Relaxed structures from a DFT study of the aqueous cleavage of the Si-Si bond of Si(OH)F-Si on an edge of a ten-atom cage cut from silicon and capped with H, as on a (100) face (a cluster model of silicon) by HF; 3 further explicit waters

They can include metastable forms and fragments. Learned potentials proposed many of the starting structures.

The reactants' complex (2 F, 22 H, 4 O and 10 Si atoms, singlet), relaxed in B3LYP-D4 in a continuum of water:
38
pbc="F F F"
O 1.305 -1.874 1.181
Si 1.685 -0.864 -0.057
F 3.184 -1.286 -0.581
Si 0.205 -1.092 -1.87
Si 0.927 0.319 -3.601
Si 1.025 2.536 -2.835
Si -1.121 3.186 -2.138
Si -1.834 1.806 -0.377
Si -1.912 -0.425 -1.104
Si -0.328 2.03 1.408
Si 1.816 1.343 0.738
Si 2.527 2.705 -1.038
F -2.376 -3.611 2.057
O -0.07 -4.041 0.68
O -2.123 -1.475 3.119
O 0.463 -1.199 3.693
H 0.811 -2.734 0.995
H 0.176 -2.511 -2.327
H 2.269 -0.12 -4.075
H -0.017 0.231 -4.749
H 1.483 3.423 -3.944
H -1.098 4.604 -1.683
H -2.07 3.085 -3.281
H -3.194 2.225 0.072
H -2.34 -1.306 0.016
H -2.909 -0.555 -2.203
H -0.792 1.23 2.571
H -0.269 3.459 1.825
H 2.776 1.416 1.877
H 3.889 2.294 -1.477
H 2.598 4.121 -0.581
H -2.274 -2.683 2.505
H -0.916 -3.96 1.174
H 0.346 -4.851 1.013
H -2.327 -0.763 2.492
H -1.159 -1.351 3.366
H 0.86 -1.443 2.823
H 0.779 -1.871 4.316

The products' complex (2 F, 22 H, 4 O and 10 Si atoms, singlet), relaxed in B3LYP-D4 in a continuum of water:
38
pbc="F F F"
O 1.834 -0.558 1.05
Si 1.404 0.387 2.281
F 2.04 1.862 2.081
Si -0.899 0.402 2.631
Si -1.938 2.405 1.948
Si -2.789 2.477 -0.247
Si -3.679 0.409 -0.91
Si -2.016 -1.239 -0.722
Si -1.717 -1.533 1.586
Si -0.143 -0.657 -2.02
Si 0.604 1.559 -1.796
Si -1.181 3.076 -1.846
F 2.148 -0.121 3.629
O 3.746 -2.924 -1.317
O 1.783 -3.315 0.567
O 3.918 -0.358 -0.454
H 1.312 1.757 -0.508
H -1.072 0.29 4.107
H -1 3.538 2.174
H -3.092 2.585 2.873
H -3.869 3.508 -0.244
H -4.84 0.036 -0.056
H -4.158 0.522 -2.316
H -2.543 -2.526 -1.265
H -3.056 -1.844 2.16
H -0.811 -2.67 1.896
H -0.593 -0.805 -3.435
H 0.97 -1.617 -1.808
H 1.571 1.85 -2.893
H -1.829 3.056 -3.187
H -0.683 4.458 -1.596
H 0.93 -3.564 0.18
H 3.94 -1.268 -0.852
H 3.045 -3.176 -0.665
H 4.513 -3.473 -1.093
H 1.681 -2.369 0.807
H 3.815 0.252 -1.201
H 2.653 -0.414 0.462

An intermediate (2 F, 22 H, 4 O and 10 Si atoms, singlet), relaxed in B3LYP-D4 in a continuum of water:
38
pbc="F F F"
O -2.969 -0.614 0.091
Si -1.264 -0.682 0.277
F -1.292 -2.307 -0.391
Si 0.208 0.094 -1.396
Si 1.682 -1.645 -1.948
Si 2.79 -2.391 -0.014
Si 4.021 -0.591 0.86
Si 2.567 1.16 1.438
Si 1.474 1.865 -0.52
Si 1.097 0.363 3.09
Si -0.17 -1.417 2.234
Si 1.311 -3.14 1.654
F -1.393 0.965 0.966
O -2.522 3.153 -0.06
O -4.04 1.383 -1.105
O -3.343 1.073 -3.573
H -3.333 -1.439 -0.266
H -0.501 0.551 -2.632
H 2.72 -1.187 -2.918
H 0.958 -2.778 -2.589
H 3.731 -3.493 -0.376
H 4.786 -1.035 2.06
H 5.012 -0.118 -0.149
H 3.37 2.292 1.992
H 0.62 3.05 -0.232
H 2.522 2.308 -1.485
H 1.925 -0.073 4.252
H 0.221 1.467 3.573
H -1.118 -1.906 3.282
H 2.131 -3.567 2.826
H 0.576 -4.346 1.177
H -2.002 2.463 0.416
H -3.515 2.182 -0.724
H -2.926 3.7 0.631
H -3.777 1.288 -2.088
H -3.655 0.563 -0.616
H -2.377 0.96 -3.607
H -3.525 1.848 -4.13

An intermediate (2 F, 22 H, 4 O and 10 Si atoms, singlet), relaxed in B3LYP-D4 in a continuum of water:
38
pbc="F F F"
O -1.835 0.657 1.767
Si -2.804 1.17 0.566
F -4.313 0.692 0.909
Si -2.219 0.588 -1.608
Si -2.359 -1.751 -1.892
Si -0.325 -2.901 -2.146
Si 1.172 -1.596 -3.394
Si 1.699 0.33 -2.162
Si -0.213 1.688 -2.175
Si 2.335 -0.232 0.027
Si 0.567 -1.291 1.157
Si 0.565 -3.325 -0.016
F -2.908 2.777 0.733
O -0.275 2.119 3.28
O 1.163 3.316 1.532
O 1.186 0.319 4.388
H -1.1 -0.057 1.533
H -3.311 1.204 -2.418
H -3.201 -1.952 -3.106
H -3.122 -2.302 -0.737
H -0.636 -4.153 -2.9
H 2.41 -2.385 -3.658
H 0.591 -1.228 -4.717
H 2.767 1.096 -2.875
H -0.416 2.232 -3.548
H -0.06 2.855 -1.261
H 2.711 1.067 0.677
H 3.633 -0.971 -0.09
H 1.326 -1.707 2.413
H 1.875 -4.024 -0.206
H -0.335 -4.337 0.62
H 2.096 0.616 4.553
H 0.304 2.614 2.588
H 0.326 1.421 3.738
H 0.614 3.611 0.786
H 1.771 2.66 1.147
H 1.272 -0.419 3.753
H -0.955 1.6 2.746
